Relaxed point defects in Na2SrMnV2O8 (P21/c)

Each is one defect in a periodic cell, named by the atoms that it adds and removes. Nearby atoms may have rearranged, and its site needn't be the most stable one. Unless it was free, the lattice is the bulk crystal's, which may come from another functional.

One interstitial O atom (Mn8Na16O65Sr8V16, net moment 40 μB), relaxed in r2SCAN+U with the lattice free:
113
Lattice="0.0257 -5.5508 -9.6251 -0.0459 22.2144 19.2437 13.8184 -11.1004 -9.6412" pbc="T T T"
O 12.11 -12.806 -15.232
O 7.949 -10.111 -13.574
O 10.428 -11.213 -13.131
Na 12.657 -11.256 -12.684
O 10.359 -8.663 -11.401
V 5.027 -8.53 -11.43
Na 8.103 -8.485 -11.079
V 11.939 -8.197 -11.048
O 5.926 -7.305 -10.615
O 12.076 -6.594 -10.414
O 12.658 -9.341 -9.983
Mn 13.79 -5.561 -9.651
Sr 10.38 -5.131 -9.237
O 10.428 -8.252 -8.304
O 8.227 -6.567 -8.331
O 5.343 -5.636 -8.309
Na 12.653 -8.148 -7.875
O 12.801 -5.626 -7.719
O 1.031 -2.842 -6.688
V 5.113 -5.378 -6.615
O 10.354 -5.176 -6.585
Na 8.101 -5.307 -6.31
O 5.951 -3.914 -6.289
V 11.933 -5.649 -6.231
O 8.615 -2.7 -6.163
O 5.833 -1.033 -5.685
O 12.121 -1.708 -5.619
O 12.638 -4.503 -5.158
Sr 3.379 -2.319 -5.136
Mn 6.921 -2.785 -4.843
O 1.176 -1.001 -4.461
Sr 10.387 -3.131 -4.423
O 7.921 0.995 -3.941
O 5.243 -2.879 -3.521
O 8.139 -1.738 -3.5
O 10.401 -0.127 -3.534
V 1.874 0.131 -3.368
Na 5.754 -0.184 -3.34
O 3.476 -0.311 -3.073
V 8.789 -0.211 -3.063
Na 12.618 -0.16 -3.077
O 12.781 -2.658 -2.912
O 1.029 0.071 -1.874
O 10.326 2.461 -1.758
V 5.024 2.58 -1.779
Na 1.168 2.643 -1.72
O 8.568 0.013 -1.365
Na 8.075 2.64 -1.438
V 11.911 2.922 -1.417
O 5.676 1.059 -1.319
O 3.414 2.647 -1.297
O 5.886 3.79 -0.904
O 12.09 4.527 -0.799
Sr 3.437 -0.361 -0.38
O 12.624 1.769 -0.357
Mn 6.934 0.004 -0.024
O 1.188 3.827 0.382
Sr 10.357 5.933 0.382
O 1.709 1.086 0.807
O 7.974 1.797 0.885
O 10.426 2.96 1.295
O 8.153 4.545 1.292
Na 5.745 2.981 1.435
O 5.262 5.518 1.353
V 1.884 2.675 1.452
Na 12.657 2.964 1.743
V 8.812 3.029 1.759
O 3.473 3.12 1.806
O 12.776 5.497 1.903
O 1.049 8.166 2.909
Na 1.135 5.705 3.045
V 5.009 5.755 3.042
O 10.314 5.879 3.037
V 11.902 5.448 3.387
Na 8.061 5.725 3.359
O 3.382 5.769 3.496
O 5.698 7.262 3.48
O 8.545 8.345 3.454
Sr 3.419 8.503 4.358
O 12.597 6.602 4.459
Mn 6.904 8.323 4.824
Mn 0.006 8.355 4.817
Mn 13.765 8.352 4.825
O 1.234 10.086 5.119
Sr 10.343 7.981 5.206
O 1.668 7.291 5.662
O 5.221 8.338 6.141
O 8.156 9.357 6.125
Na 5.632 11.036 6.212
V 1.851 11.231 6.253
V 8.765 10.905 6.559
O 12.737 8.445 6.713
O 3.421 10.827 6.707
O 0.911 11.117 7.691
Na 1.117 13.681 7.933
O 8.519 11.132 8.256
O 5.583 12.168 8.349
O 3.372 13.852 8.26
Sr 3.415 10.716 9.258
Mn 6.875 11.119 9.601
Mn -0.015 16.674 9.645
O 1.174 14.938 10.007
O 1.641 12.16 10.333
O 7.881 12.913 10.497
V 1.859 13.727 11.022
Na 5.72 13.994 10.995
O 3.479 14.045 11.319
V 8.768 14.103 11.382
O 3.246 16.241 12.64
Na 1.078 16.895 12.729
O 5.869 15.648 13.532
O 3.52 17.363 13.556
O 1.609 18.413 15.323

One interstitial He atom (HeMn8Na16O64Sr8V16, net moment 40 μB), relaxed in r2SCAN+U with the lattice free:
113
Lattice="0.0088 -11.1098 0.0105 0.0183 5.564 -9.6333 13.766 -11.1298 9.6278" pbc="T T T"
Mn 0.053 -5.533 -9.603
V 1.842 -2.835 -8.204
V 1.879 2.64 -8.208
O 0.93 -2.867 -6.748
O 1.014 2.674 -6.721
Na 1.208 -5.364 -6.559
Na 1.169 0.178 -6.567
O 3.448 -5.536 -6.183
O 3.396 0.282 -6.073
Sr 3.45 -8.009 -5.196
Sr 3.431 -2.347 -5.198
Mn 0.018 -8.33 -4.797
O 1.197 -6.591 -4.48
O 1.187 -1.027 -4.484
O 1.72 -3.833 -4.072
O 7.936 -10.115 -3.953
O 1.717 -9.388 -3.974
O 7.924 -4.57 -3.913
O 5.276 -8.356 -3.452
O 8.195 -7.31 -3.482
O 5.229 -2.852 -3.531
O 8.106 -1.746 -3.528
Na 5.741 -11.274 -3.356
Na 5.731 -5.738 -3.352
V 1.883 -5.426 -3.415
V 1.885 0.109 -3.392
V 8.774 -11.336 -3.066
O 3.469 -5.859 -3.057
O 3.471 -0.364 -3.06
V 8.8 -5.767 -3.033
O 1.007 -5.442 -1.93
O 1.024 0.052 -1.902
O 10.326 -14.224 -1.779
O 10.334 -8.672 -1.762
V 5.017 -8.547 -1.756
V 5.008 -3.021 -1.824
Na 1.165 -8.528 -1.733
Na 1.16 -2.948 -1.749
Na 8.068 -2.94 -1.458
O 8.533 -11.108 -1.372
Na 8.074 -8.49 -1.431
O 5.609 -10.098 -1.293
O 3.397 -8.383 -1.346
O 8.557 -5.57 -1.33
O 5.644 -4.536 -1.334
O 3.398 -2.922 -1.337
O 5.888 -12.911 -0.974
O 5.89 -7.346 -0.871
O 12.051 -12.175 -0.777
O 12.093 -6.616 -0.791
O 12.618 -14.941 -0.355
Sr 3.464 -11.575 -0.368
Sr 3.413 -5.905 -0.417
O 12.606 -9.365 -0.334
Mn 6.908 -11.132 0.003
Mn 13.76 -11.116 -0.015
Mn 6.889 -5.55 -0.012
O 1.098 -7.311 0.318
Sr 10.338 -10.706 0.376
Sr 10.36 -5.234 0.41
O 1.197 -1.738 0.36
He 4.441 -9.408 0.716
O 1.794 -10.015 0.8
O 1.678 -4.517 0.782
O 7.929 -9.347 0.874
O 7.879 -3.775 0.886
O 10.406 -13.876 1.314
O 8.255 -12.142 1.267
O 10.368 -8.15 1.298
O 8.055 -6.615 1.35
O 5.199 -5.486 1.34
Na 5.706 -13.835 1.367
O 5.352 -11.412 1.403
Na 5.73 -7.917 1.58
Na 12.603 -13.704 1.731
V 8.798 -13.694 1.757
Na 12.608 -8.171 1.757
V 8.752 -8.13 1.77
O 3.344 -7.789 1.845
O 3.456 -2.529 1.763
O 12.787 -16.757 1.929
O 12.775 -11.203 1.921
O 10.329 -10.747 3.043
V 4.979 -5.293 3.047
O 10.312 -16.379 3.057
V 5.059 -10.987 3.053
V 11.905 -16.803 3.41
V 11.903 -11.231 3.404
Na 8.1 -11.016 3.382
O 5.629 -9.395 3.385
Na 8.031 -5.37 3.36
O 5.701 -14.912 3.5
O 8.557 -13.855 3.462
O 8.523 -8.371 3.465
O 5.799 -6.566 3.884
O 12.04 -12.84 4.025
O 12.07 -7.299 4.018
O 5.928 -12.086 4.052
O 12.577 -15.65 4.496
O 12.61 -10.095 4.486
Mn 6.915 -13.879 4.836
Mn 13.755 -13.901 4.81
Mn 6.862 -8.39 4.78
Sr 10.339 -14.285 5.216
Sr 10.333 -8.71 5.206
O 10.375 -16.835 6.124
O 10.393 -11.221 6.14
Na 12.607 -16.868 6.566
Na 12.615 -11.286 6.58
O 12.766 -19.356 6.739
O 12.772 -13.815 6.733
V 11.889 -19.344 8.222
V 11.901 -13.78 8.217

One interstitial S atom (Mn8Na16O64SSr8V16, net moment 40 μB), relaxed in r2SCAN+U with the lattice free:
113
Lattice="0.0698 5.5627 -9.6033 -0.1134 0.0157 19.2156 13.8765 -11.1005 9.5385" pbc="T T T"
O 1.208 4.533 -4.443
O 1.73 1.758 -4.007
Na 5.792 -0.127 -3.402
O 10.461 -3.036 -1.812
Na 1.243 2.694 -1.825
O 5.616 1.006 -1.351
O 3.483 2.744 -1.34
O 5.973 -1.794 -0.855
Sr 3.498 -0.34 -0.41
Mn 6.917 0.038 -0.052
Mn 0.077 0.066 -0.013
O 1.18 3.836 0.266
O 1.785 1.109 0.774
O 8.193 -1.084 1.175
O 5.257 -0.013 1.363
V 1.858 2.728 1.39
Na 5.856 -2.522 1.466
V 8.898 -2.555 1.685
O 13.047 -5.48 1.904
O 0.94 2.744 2.843
O 10.538 -4.949 3.018
V 5.014 0.189 3.061
Na 1.226 0.252 3.087
V 12.103 -5.521 3.35
O 5.825 -3.829 3.432
O 8.631 -2.661 3.385
O 3.412 -0.105 3.468
O 5.994 -0.95 3.923
O 12.198 -7.105 4.044
Sr 3.444 -2.498 4.39
Mn 6.96 -2.737 4.802
Mn 0.03 2.845 4.812
Sr 10.462 -3.109 5.05
O 1.205 4.595 5.092
O 1.761 1.737 5.503
O 8.002 -4.496 5.582
O 8.249 -1.662 6.041
O 10.447 -5.64 6.088
O 5.281 -2.782 6.113
V 1.88 0.145 6.179
Na 5.743 -0.183 6.268
Na 12.741 -5.761 6.424
V 8.821 -5.701 6.501
O 12.869 -8.351 6.593
O 3.458 -0.308 6.558
O 10.546 -2.92 7.53
O 1.009 0.169 7.665
V 5.029 -2.978 7.815
Na 1.224 2.641 7.851
V 12.016 -8.24 8.076
O 8.559 -5.427 8.198
Na 8.348 -2.83 8.249
O 3.433 2.676 8.347
O 12.266 -6.632 8.646
O 5.921 -1.787 8.681
O 12.668 -9.377 9.194
Sr 3.421 -0.329 9.179
Mn -0.043 0.025 9.557
Mn 6.919 -0.035 9.625
Sr 10.47 -5.499 9.902
O 1.243 3.857 9.979
O 9.855 -3.095 10.298
O 1.676 1.076 10.367
O 7.423 -3.766 10.557
O 10.453 -8.088 10.815
O 5.208 0.002 10.932
V 1.96 2.658 11.008
Na 5.513 -2.556 11.078
O 7.847 -1.163 11.171
Na 12.7 -8.172 11.295
O 12.865 -5.704 11.397
V 8.43 -2.722 11.448
O 3.331 -2.301 11.406
O 10.368 -5.358 12.511
O 1.081 2.709 12.495
Na 1.132 0.183 12.607
V 5.008 0.273 12.627
V 11.985 -5.649 12.88
Na 8.135 -5.619 13.046
O 8.29 -3.181 13.107
O 3.392 0.344 13.11
O 5.368 -3.785 13.168
O 5.747 -0.989 13.539
O 12.179 -7.202 13.612
O 12.716 -9.984 14.078
Sr 3.401 -2.269 14.055
Mn 6.775 -2.811 14.453
Sr 10.344 -3.096 14.689
O 7.812 -4.492 15.575
O 8.13 -1.65 15.64
O 10.364 -5.497 15.708
O 5.188 -2.715 15.803
V 1.795 0.166 15.809
Na 12.655 -5.635 16.03
O 3.384 -0.291 16.144
V 8.782 -5.735 16.247
O 13.042 -8.101 16.296
O 0.927 0.113 17.294
V 4.981 -2.979 17.494
V 12.029 -8.158 17.678
Na 8.041 -2.936 17.667
O 5.622 -4.517 17.914
O 8.605 -5.746 17.984
O 12.192 -6.612 18.458
O 12.594 -9.39 18.749
Sr 10.466 -5.094 19.557
O 8.006 -3.856 20.098
Na 13.121 -7.959 20.582
O 3.486 -2.541 20.95
S 10.678 -7.884 21.15
Na 8.054 -5.186 22.49
O 12.561 -9.992 23.517
Mn 13.787 -8.29 23.885

One interstitial B atom (BMn8Na16O64Sr8V16, net moment 39 μB), relaxed in r2SCAN+U with the lattice free:
113
Lattice="-0.0421 5.5555 -9.5708 0.0862 0.0951 19.1973 13.8277 -11.1561 9.6271" pbc="T T T"
Mn 0.002 2.778 -4.798
O 1.124 4.578 -4.363
O 1.748 1.82 -4.153
Na 5.539 -0.224 -3.223
Na 1.467 3.213 -2.058
O 3.437 2.736 -1.227
O 5.749 -1.793 -0.826
Sr 3.57 -0.367 -0.148
O 1.174 3.825 0.271
O 1.698 1.046 0.807
Na 5.824 -2.704 1.413
V 1.872 2.688 1.355
O 5.423 0.019 1.461
V 8.936 -2.622 1.669
O 12.772 -5.736 1.971
O 1.014 2.744 2.854
O 10.342 -5.234 3.091
Na 1.185 0.213 3.101
V 5.08 0.26 3.129
O 8.626 -2.698 3.417
O 3.438 0.052 3.436
V 11.921 -5.693 3.474
O 5.667 -3.791 3.488
O 5.947 -0.918 4.043
O 12.107 -7.26 4.196
Sr 3.543 -2.375 4.357
Mn 6.972 -2.768 4.786
Mn 0.067 2.862 4.807
Sr 10.336 -3.187 5.228
O 1.105 4.607 5.232
O 1.799 1.778 5.524
O 7.948 -4.542 5.6
O 10.381 -5.702 6.069
O 8.249 -1.724 6.091
O 5.304 -2.796 6.172
V 1.935 0.197 6.2
Na 5.808 -0.244 6.346
V 8.756 -5.76 6.513
O 3.502 -0.332 6.546
Na 12.618 -5.899 6.585
O 13.02 -8.507 6.925
O 1.091 0.182 7.699
Na 1.375 2.785 7.693
B 13.327 -9.495 7.797
O 10.434 -3.112 7.936
V 5.083 -2.959 7.88
O 8.551 -5.427 8.188
Na 8.153 -2.836 8.212
O 5.676 -4.496 8.371
O 3.468 2.358 8.408
V 11.423 -8.088 8.731
O 5.956 -1.721 8.716
O 12.06 -6.461 8.821
O 12.694 -9.506 9.045
Sr 3.501 -0.227 9.229
Mn 7.015 -5.563 9.609
Mn 13.818 -5.546 9.65
Mn 0.081 5.531 9.708
O 1.359 3.896 9.775
Sr 10.34 -5.001 9.945
O 10.664 -8.363 10.471
O 8.012 -3.746 10.505
O 1.74 1.111 10.479
O 8.385 -6.594 10.75
O 5.265 0.124 10.972
V 1.939 2.757 10.959
Na 5.775 -2.54 11.054
O 8.05 -1.055 11.087
O 3.493 -2.402 11.305
V 8.778 -2.551 11.476
Na 12.671 -8.277 11.572
O 12.934 -5.743 11.576
O 1.029 2.943 12.405
O 10.433 -5.183 12.536
Na 1.238 0.288 12.722
V 5.076 0.317 12.683
Na 8.25 -5.636 12.971
V 11.986 -5.65 12.989
O 5.602 -3.709 13.149
O 8.566 -2.872 13.153
O 3.475 0.195 13.212
O 5.947 -0.893 13.523
O 12.095 -7.226 13.724
Sr 3.469 -2.312 13.928
O 12.682 -10.037 14.02
Mn 6.911 -2.737 14.461
Sr 10.38 -3.101 14.871
O 7.963 -4.522 15.439
O 10.481 -5.573 15.713
O 5.211 -2.61 15.765
O 8.11 -1.635 15.753
V 1.89 0.345 15.827
Na 12.685 -6.001 15.888
V 8.883 -5.756 16.204
O 12.959 -8.335 16.382
O 3.262 -0.305 16.603
O 0.519 0.751 17.175
O 10.231 -2.969 17.347
V 5.084 -2.962 17.454
O 5.931 -4.412 17.81
Na 8.036 -2.959 17.758
V 12.074 -8.232 17.854
O 8.69 -5.733 17.922
O 12.224 -6.615 18.427
O 12.704 -9.315 19.028
Mn 7.019 -5.493 19.239
Sr 10.403 -5.422 19.701
O 8.105 -3.841 20.094
O 10.445 -8.005 20.579
O 3.575 -2.38 20.907
Na 12.645 -8.204 21.124
Na 8.132 -5.15 22.489
O 12.705 -9.984 23.574

One interstitial Al atom (AlMn8Na16O64Sr8V16, net moment 41 μB), relaxed in r2SCAN+U with the lattice free:
113
Lattice="-0.0111 5.4782 -9.6671 -0.0974 22.1074 -19.2207 13.6176 10.961 -9.6263" pbc="T T T"
O 12.35 34.131 -34.14
O 10.177 33.054 -32.381
Na 12.383 32.773 -31.986
V 8.587 32.796 -31.912
O 10.108 29.882 -30.594
V 4.763 30.098 -30.616
Na 7.83 30.26 -30.277
V 11.706 30.303 -30.243
O 11.912 31.924 -29.69
O 12.296 29.16 -29.073
Mn -0.023 27.574 -28.846
Sr 10.041 27.862 -28.723
O 7.86 29.208 -28.049
O 8.053 26.365 -27.745
O 10.103 30.754 -27.595
O 5.129 27.447 -27.526
Na 12.301 30.542 -27.089
O 13.151 27.151 -26.707
O 10.402 27.758 -26.24
O 0.839 24.803 -26.041
V 4.948 27.758 -25.848
Na 8.108 27.572 -25.583
O 8.282 24.735 -25.494
V 11.873 27.363 -25.525
O 5.146 23.672 -25.238
O 5.771 26.551 -24.94
O 11.806 25.901 -24.642
O 12.363 23.068 -24.499
Sr 3.303 25.352 -24.387
Mn 6.669 24.742 -24.055
Sr 10.101 24.346 -23.703
O 7.665 22.923 -23.319
O 1.604 23.837 -23.287
O 10.182 21.928 -22.766
O 8.068 25.774 -22.802
Na 5.457 21.977 -22.687
O 5.099 24.863 -22.677
V 1.735 22.256 -22.514
V 8.548 21.749 -22.414
Na 12.399 21.943 -22.331
O 3.288 21.711 -22.163
O 12.59 24.657 -22.051
Na 1.169 19.215 -21.194
V 4.94 19.025 -21.136
O 0.861 22.338 -21.066
O 10.1 18.916 -21.004
Na 7.891 19.181 -20.661
V 11.697 19.341 -20.694
O 8.253 21.916 -20.73
O 3.337 18.9 -20.614
O 5.433 23.056 -20.506
O 5.705 20.233 -20.179
O 11.879 20.926 -20.011
O 12.403 18.146 -19.703
Sr 3.339 21.519 -19.577
Mn 6.707 22.034 -19.276
Mn 13.567 21.983 -19.259
O 1.077 20.137 -19.026
Sr 10.251 16.735 -18.906
O 7.869 18.126 -18.398
O 1.696 17.404 -18.306
O 5.093 16.809 -17.931
O 7.702 15.263 -17.844
V 1.746 19.108 -17.833
Na 5.567 19.302 -17.814
O 10.319 19.256 -17.843
Na 12.684 19.214 -17.599
V 8.681 19.379 -17.517
O 3.309 19.634 -17.503
O 12.54 16.456 -17.395
V 1.633 15.329 -17.183
V 4.652 16.715 -16.275
O 1.063 13.918 -16.158
O 10.083 16.8 -16.202
O 2.952 16.371 -15.983
Na 7.789 16.689 -15.993
O 5.664 12.68 -15.917
V 11.689 16.418 -15.891
O 8.507 13.459 -15.836
O 5.565 15.506 -15.502
Na 0.95 17.267 -15.511
O 11.864 14.815 -15.265
Sr 3.434 13.839 -15.074
Mn 6.828 13.604 -14.474
Mn 13.532 13.85 -14.468
Mn -0.044 13.837 -14.433
Sr 10.225 13.395 -13.985
O 0.908 15.636 -13.801
O 1.679 12.747 -13.643
O 7.737 11.873 -13.499
O 5.153 13.812 -13.169
O 8.06 14.701 -13.235
Na 5.689 10.646 -12.955
V 1.817 11.147 -13.047
O 3.401 10.633 -12.746
O 12.519 13.895 -12.563
Na 1.059 8.287 -11.636
O 0.973 11.098 -11.546
O 5.712 12.072 -11.06
O 8.469 10.732 -10.971
O 3.157 8.025 -10.717
O 5.667 9.331 -10.516
Sr 3.478 10.831 -10.157
Mn 6.794 10.945 -9.658
O 1.116 9.233 -9.27
Al 2.365 7.923 -9.127
O 1.773 6.337 -8.851
Na 5.593 8.534 -8.208
O 3.341 8.805 -7.972
V 8.629 8.37 -7.858
Na 1.217 5.999 -6.659
O 3.436 5.667 -6.111
O 1.11 4.555 -4.477
